Relaxed point defects in Ni3ZnGa2 (P6/mmm)

Each is one defect in a periodic cell, named by the atoms that it adds and removes. Nearby atoms may have rearranged, and its site needn't be the most stable one. Unless it was free, the lattice is the bulk crystal's, which may come from another functional.

One interstitial C atom (CGa6Ni9Zn3), relaxed in r2SCAN with the lattice free:
19
Lattice="-0.0001 8.4007 0 7.6947 -12.6009 0.0402 10.2386 -16.8013 -3.9265" pbc="T T T"
Ni 14.164 -23.172 -3.877
Ni 14.164 -18.883 -3.877
Zn 15.32 -16.827 -3.893
Ni 15.543 -21.028 -3.837
Zn 10.353 -16.827 -3.832
Ni 12.795 -16.827 -3.836
Ni 11.605 -14.528 -3.807
Ni 11.605 -10.726 -3.807
Zn 13.22 -21.028 -3.661
C 11.306 -12.627 -3.107
Ga 7.775 -10.059 -1.986
Ga 7.775 -6.794 -1.986
Ga 5.17 -5.628 -1.911
Ga 5.17 -2.825 -1.911
Ga 10.274 -14.089 -1.841
Ga 10.274 -11.165 -1.841
Ni 7.473 -8.427 -0.317
Ni 6.477 -10.521 0.026
Ni 6.477 -6.332 0.026
